Relaxed structures: Pca21 HfO2(210) on P3221 SiO2(10-10)

1 cell of HfO2(210) on 2 of SiO2(10-10), with [001] along [1-210]; the film is strained by −3.2% and −4.8% in the plane and +3.2% along its normal. The learned potential PET-MAD placed the film on the substrate, for up to three pairs of terminations. DFT then relaxed up to 6 Å on each side of the interface, with the rest of the substrate held and the rest of the film rigid, and the same atoms of each slab alone.

The interface (32 Hf, 124 O and 30 Si atoms), relaxed in r2SCAN+rVV10:
186
Lattice="4.874 0 0 0 10.7655 0 0 0 56" pbc="T T F"
O 4.473 4.505 7.596
O 4.473 9.888 7.596
Si 4.843 3.753 8.847
Si 4.843 9.136 8.847
O 4.135 2.419 9.389
O 4.135 7.802 9.389
O 1.075 4.196 9.943
O 1.075 9.578 9.943
O 2.128 1.178 10.533
O 2.128 6.56 10.533
Si 3.595 1.794 10.779
Si 3.595 7.177 10.779
Si 1.16 5.38 11.055
Si 1.16 10.763 11.055
O 4.555 0.599 11.285
O 4.555 5.982 11.285
O 3.562 2.972 11.881
O 3.562 8.355 11.881
O 1.696 4.76 12.438
O 1.696 10.143 12.438
Si 2.619 3.579 13.042
Si 2.619 8.961 13.042
O 1.676 2.396 13.606
O 1.676 7.778 13.606
O 3.544 4.193 14.206
O 3.544 9.575 14.206
O 4.529 1.19 14.775
O 4.529 6.573 14.775
Si 1.132 1.794 15.001
Si 1.132 7.177 15.001
Si 3.569 0 15.301
Si 3.569 5.383 15.301
O 2.092 0.604 15.527
O 2.092 5.987 15.527
O 1.107 2.984 16.095
O 1.107 8.367 16.095
O 4.112 4.779 16.693
O 4.112 10.161 16.693
Si 0.173 3.588 17.261
Si 0.173 8.971 17.261
O 4.112 2.398 17.829
O 4.112 7.781 17.829
O 1.107 4.193 18.427
O 1.107 9.575 18.427
O 2.092 1.19 18.996
O 2.092 6.573 18.996
Si 3.569 1.794 19.222
Si 3.569 7.177 19.222
Si 1.132 0 19.522
Si 1.132 5.383 19.522
O 4.529 0.604 19.748
O 4.529 5.987 19.748
O 3.544 2.984 20.316
O 3.544 8.367 20.316
O 1.675 4.779 20.914
O 1.675 10.161 20.914
Si 2.61 3.588 21.482
Si 2.61 8.971 21.482
O 1.675 2.398 22.05
O 1.675 7.781 22.05
O 3.544 4.193 22.648
O 3.544 9.575 22.648
O 4.529 1.19 23.217
O 4.529 6.573 23.217
Si 1.132 1.794 23.443
Si 1.132 7.177 23.443
Si 3.568 0.001 23.745
Si 3.567 5.385 23.739
O 2.089 0.601 23.966
O 2.089 5.985 23.966
O 1.133 3.001 24.527
O 1.079 8.347 24.558
O 4.103 4.772 25.13
O 4.108 10.159 25.139
Si 0.134 3.55 25.672
Si 0.08 8.9 25.7
O 4.068 2.289 26.07
O 3.927 7.706 26.114
O 0.995 4.126 26.924
O 0.966 9.396 26.962
O 2.09 0.947 27.346
Si 3.498 1.731 27.477
O 1.925 6.58 27.525
Si 3.427 7.195 27.574
Si 0.951 5.361 27.972
Si 1.05 10.663 27.975
O 4.502 0.634 28.099
O 4.33 5.944 28.081
O 3.279 3.004 28.419
O 3.68 8.425 28.582
O 1.234 4.814 29.494
O 1.354 10.084 29.496
Hf 2.368 3.194 30.138
Hf 4.816 8.613 30.18
O 1.021 1.775 30.551
O 1.319 7.247 30.639
O 3.468 1.582 30.831
O 3.748 7.01 30.923
O 3.883 4.032 31.12
Hf 0.216 5.608 31.312
Hf 2.129 0.241 31.379
O 3.653 9.62 31.41
O 1.424 3.792 32.145
Hf 4.685 2.392 32.215
O 1.246 9.311 32.262
Hf 2.492 7.642 32.406
O 1.183 6.141 32.993
O 1.081 0.996 33.086
O 3.641 5.876 33.136
O 3.455 0.765 33.209
O 4.033 8.263 33.585
Hf 4.757 10.068 33.65
O 4.014 3.373 33.89
Hf 2.312 4.547 33.899
Hf 4.767 6.708 34.7
O 1.694 7.786 34.662
Hf 2.349 1.107 34.96
O 1.615 2.94 35.025
O 1.071 10.283 35.306
O 3.527 10.149 35.436
O 1.088 5.252 35.561
O 3.494 5.181 35.653
O 4.134 1.69 35.88
Hf 4.745 3.564 36.002
O 4.175 7.752 36.302
Hf 2.288 8.74 36.296
Hf 4.724 0.131 37.09
O 1.738 1.118 37.085
Hf 2.308 5.307 37.383
O 1.699 7.182 37.506
O 1.056 3.689 37.733
O 3.527 3.618 37.827
O 3.494 9.416 38.044
O 1.088 9.486 37.951
O 4.134 5.924 38.27
Hf 4.745 7.799 38.393
O 4.175 1.22 38.692
Hf 2.288 2.209 38.686
Hf 4.724 4.366 39.481
O 1.738 5.352 39.475
Hf 2.308 9.541 39.774
O 1.699 0.651 39.896
O 1.056 7.923 40.123
O 3.527 7.852 40.217
O 1.088 2.955 40.342
O 3.494 2.885 40.434
O 4.134 10.159 40.66
Hf 4.745 1.268 40.783
O 4.175 5.455 41.083
Hf 2.288 6.443 41.077
Hf 4.724 8.6 41.871
O 1.738 9.587 41.866
Hf 2.308 3.01 42.164
O 1.699 4.886 42.287
O 1.056 1.392 42.514
O 3.527 1.321 42.608
O 1.088 7.19 42.732
O 3.494 7.119 42.825
O 4.091 3.627 43.08
Hf 4.747 5.491 43.198
O 4.223 9.674 43.485
Hf 2.328 10.642 43.467
Hf 4.749 2.036 44.221
O 1.617 3.136 44.264
Hf 2.321 7.217 44.537
O 1.755 9.094 44.698
O 0.989 5.702 44.943
O 3.469 5.507 45.031
O 1.156 0.654 45.052
O 3.573 0.533 45.198
O 4.112 7.86 45.49
Hf 4.867 9.725 45.61
O 3.874 2.934 45.896
Hf 2.135 4.213 45.944
O 1.677 7.343 46.698
Hf 4.572 6.293 46.801
Hf 2.473 0.804 46.908
O 1.395 2.494 47.033
O 3.616 9.818 47.246
O 0.911 4.862 47.463
O 1.182 10.117 47.452
O 3.344 4.793 47.583
Hf 4.536 3.194 47.745
Hf 2.436 8.513 47.991
O 3.59 1.597 48.384
O 4.045 7.428 48.398

The strained slab of Pca21 HfO2(210) alone (32 Hf and 64 O atoms), relaxed in r2SCAN+rVV10:
96
Lattice="4.874 0 0 0 10.7655 0 0 0 32" pbc="T T F"
O 1.123 4.816 6.625
O 1.484 10.066 6.713
Hf 2.172 3.344 7.31
Hf 0.272 8.782 7.508
O 0.942 1.829 7.559
O 3.416 1.68 7.679
O 1.468 7.253 7.709
O 3.855 7.171 7.822
O 3.826 4.079 8.145
Hf 0.208 5.649 8.212
Hf 2.156 0.302 8.307
O 3.794 9.808 8.552
Hf 4.611 2.388 9.187
O 1.432 3.725 9.176
O 1.306 9.291 9.292
Hf 2.55 7.578 9.442
O 1.181 6.096 9.964
O 1.046 0.995 10.057
O 3.638 5.908 10.114
O 3.425 0.901 10.217
O 4.112 8.272 10.565
Hf 4.699 10.136 10.605
O 4.063 3.437 10.881
Hf 2.327 4.56 10.909
O 1.764 7.733 11.648
Hf 4.791 6.715 11.681
Hf 2.313 1.105 11.956
O 1.641 2.952 12.026
O 1.067 10.257 12.277
O 3.53 10.153 12.415
O 1.091 5.256 12.54
O 3.497 5.186 12.632
O 4.137 1.694 12.858
Hf 4.748 3.569 12.981
O 4.178 7.756 13.281
Hf 2.291 8.744 13.275
Hf 4.728 0.135 14.069
O 1.741 1.122 14.063
Hf 2.311 5.311 14.362
O 1.702 7.186 14.485
O 1.06 3.693 14.712
O 3.53 3.622 14.806
O 1.091 9.491 14.93
O 3.497 9.42 15.023
O 4.137 5.929 15.249
Hf 4.748 7.803 15.372
O 4.178 1.225 15.671
Hf 2.291 2.213 15.665
Hf 4.728 4.37 16.46
O 1.741 5.357 16.454
Hf 2.311 9.546 16.753
O 1.702 0.655 16.875
O 1.06 7.928 17.102
O 3.53 7.856 17.196
O 1.091 2.96 17.32
O 3.497 2.889 17.413
O 4.137 10.163 17.639
Hf 4.748 1.272 17.762
O 4.178 5.459 18.062
Hf 2.291 6.448 18.055
O 1.741 9.591 18.844
Hf 4.728 8.604 18.85
Hf 2.311 3.015 19.143
O 1.702 4.89 19.266
O 1.06 1.397 19.493
O 3.53 1.326 19.587
O 1.091 7.194 19.711
O 3.497 7.124 19.803
O 4.094 3.631 20.059
Hf 4.75 5.496 20.177
Hf 2.332 10.646 20.445
O 4.226 9.678 20.464
Hf 4.752 2.04 21.199
O 1.62 3.14 21.243
Hf 2.324 7.221 21.516
O 1.758 9.099 21.677
O 0.992 5.706 21.921
O 1.159 0.658 22.031
O 3.472 5.511 22.01
O 3.576 0.538 22.177
O 4.115 7.864 22.468
Hf 4.87 9.729 22.589
O 3.877 2.939 22.875
Hf 2.138 4.217 22.923
O 1.68 7.348 23.677
Hf 4.575 6.297 23.78
Hf 2.476 0.808 23.887
O 1.398 2.498 24.012
O 3.619 9.822 24.225
O 0.914 4.866 24.442
O 1.185 10.121 24.431
O 3.347 4.798 24.561
Hf 4.539 3.199 24.724
Hf 2.439 8.517 24.97
O 3.593 1.601 25.363
O 4.048 7.432 25.377

The interface (32 Hf, 124 O and 30 Si atoms), relaxed in r2SCAN+rVV10:
186
Lattice="4.874 0 0 0 10.7655 0 0 0 53.76" pbc="T T F"
O 0.984 3.945 6.865
O 0.984 9.328 6.865
O 2.753 0.761 7.104
O 2.753 6.143 7.104
Si 1.468 5.165 7.655
Si 1.468 10.547 7.655
Si 3.839 1.584 7.873
Si 3.839 6.967 7.873
O 0.406 1.032 7.961
O 0.406 6.415 7.961
O 3.558 2.802 8.817
O 3.558 8.185 8.817
O 1.97 4.863 9.219
O 1.97 10.246 9.219
Si 2.636 3.586 9.914
Si 2.636 8.969 9.914
O 1.626 2.47 10.489
O 1.626 7.852 10.489
O 3.572 4.16 11.101
O 3.572 9.543 11.101
O 4.532 1.18 11.624
O 4.532 6.563 11.624
Si 1.129 1.802 11.869
Si 1.129 7.185 11.869
Si 3.569 0 12.17
Si 3.569 5.383 12.17
O 2.092 0.604 12.396
O 2.092 5.987 12.396
O 1.107 2.984 12.964
O 1.107 8.367 12.964
O 4.112 4.779 13.562
O 4.112 10.161 13.562
Si 0.173 3.588 14.13
Si 0.173 8.971 14.13
O 4.112 2.398 14.698
O 4.112 7.781 14.698
O 1.107 4.193 15.296
O 1.107 9.575 15.296
O 2.092 1.19 15.865
O 2.092 6.573 15.865
Si 3.569 1.794 16.09
Si 3.569 7.177 16.09
Si 1.132 0 16.391
Si 1.132 5.383 16.391
O 4.529 0.604 16.616
O 4.529 5.987 16.616
O 3.544 2.984 17.185
O 3.544 8.367 17.185
O 1.675 4.779 17.783
O 1.675 10.161 17.783
Si 2.61 3.588 18.351
Si 2.61 8.971 18.351
O 1.675 2.398 18.919
O 1.675 7.781 18.919
O 3.544 4.193 19.517
O 3.544 9.575 19.517
O 4.529 1.19 20.086
O 4.529 6.573 20.086
Si 1.132 1.794 20.312
Si 1.132 7.177 20.312
Si 3.569 0 20.612
Si 3.569 5.383 20.612
O 2.092 0.604 20.837
O 2.092 5.987 20.837
O 1.107 2.984 21.406
O 1.107 8.367 21.406
O 4.116 4.784 22.008
O 4.13 10.17 22
Si 0.133 3.546 22.548
Si 0.182 8.985 22.587
O 4.064 2.322 23.013
O 4.072 7.863 23.213
O 1.027 4.063 23.783
O 1.109 9.573 23.772
O 2.02 6.467 24.015
O 2.101 1.177 24.27
Si 3.571 1.801 24.457
Si 3.437 7.095 24.472
Si 1.075 5.365 24.732
Si 1.133 0.03 24.846
O 4.524 0.63 25.034
O 4.464 5.946 24.972
O 3.575 3.097 25.44
O 3.128 8.038 25.753
O 1.762 4.935 26.14
O 1.669 10.182 26.25
Si 2.514 3.567 26.569
O 1.502 2.341 26.846
Si 2.031 8.685 26.75
O 0.719 7.788 26.951
O 3.203 3.691 28.061
O 2.781 8.739 28.215
Hf 4.459 7.444 28.549
Hf 1.989 1.926 28.73
O 3.292 0.452 29.114
O 0.836 0.368 29.269
O 0.656 5.845 29.292
O 3.088 6.158 29.281
O 0.419 2.785 29.627
Hf 4.188 4.444 29.781
O 0.305 8.591 29.92
Hf 2.111 9.777 29.979
O 2.848 2.489 30.639
Hf 4.491 1.14 30.712
Hf 1.858 6.328 30.972
O 2.701 8.159 31.108
O 3.147 4.81 31.479
O 0.684 4.62 31.594
O 0.833 10.343 31.711
O 3.228 10.55 31.651
O 0.149 6.964 31.982
Hf 4.414 8.812 32.119
O 0.224 2.156 32.39
Hf 1.983 3.255 32.394
Hf 4.405 5.417 33.191
O 2.52 6.401 33.179
Hf 1.969 10.574 33.466
O 2.631 1.669 33.55
O 3.228 8.959 33.812
O 0.762 8.864 33.919
O 3.201 3.967 34.044
O 0.795 3.896 34.136
O 0.155 0.405 34.362
Hf 4.418 2.28 34.485
O 0.114 6.466 34.785
Hf 2.001 7.455 34.779
Hf 4.439 9.612 35.573
O 2.551 10.598 35.568
Hf 1.981 4.022 35.867
O 2.59 5.897 35.989
O 3.232 2.404 36.216
O 0.762 2.333 36.31
O 3.201 8.201 36.434
O 0.795 8.131 36.527
O 0.155 4.639 36.753
Hf 4.418 6.514 36.876
Hf 2.001 0.924 37.169
O 0.114 10.701 37.175
Hf 4.439 3.081 37.964
O 2.551 4.067 37.958
Hf 1.981 8.256 38.257
O 2.59 10.132 38.379
O 3.232 6.638 38.606
O 0.762 6.567 38.7
O 3.201 1.671 38.825
O 0.795 1.6 38.917
O 0.155 8.874 39.143
Hf 4.418 10.749 39.266
O 0.114 4.17 39.566
Hf 2.001 5.158 39.56
O 2.551 8.302 40.349
Hf 4.439 7.315 40.354
Hf 1.981 1.725 40.647
O 2.59 3.6 40.77
O 3.232 0.107 40.997
O 0.762 0.036 41.091
O 3.201 5.905 41.215
O 0.795 5.834 41.308
O 0.198 2.342 41.563
Hf 4.416 4.206 41.68
Hf 1.96 9.357 41.95
O 0.066 8.389 41.968
Hf 4.414 0.751 42.703
O 2.672 1.851 42.747
Hf 1.968 5.932 43.02
O 2.534 7.809 43.181
O 3.3 4.417 43.425
O 0.82 4.222 43.514
O 3.133 10.134 43.535
O 0.716 10.014 43.681
O 0.177 6.575 43.973
Hf 4.296 8.44 44.093
O 0.415 1.65 44.379
Hf 2.154 2.928 44.427
O 2.612 6.058 45.181
Hf 4.591 5.008 45.284
Hf 1.816 10.284 45.391
O 2.894 1.209 45.516
O 0.673 8.533 45.729
O 3.378 3.577 45.946
O 3.107 8.832 45.935
O 0.945 3.508 46.065
Hf 4.627 1.909 46.228
Hf 1.853 7.228 46.474
O 0.699 0.311 46.867
O 0.244 6.143 46.881
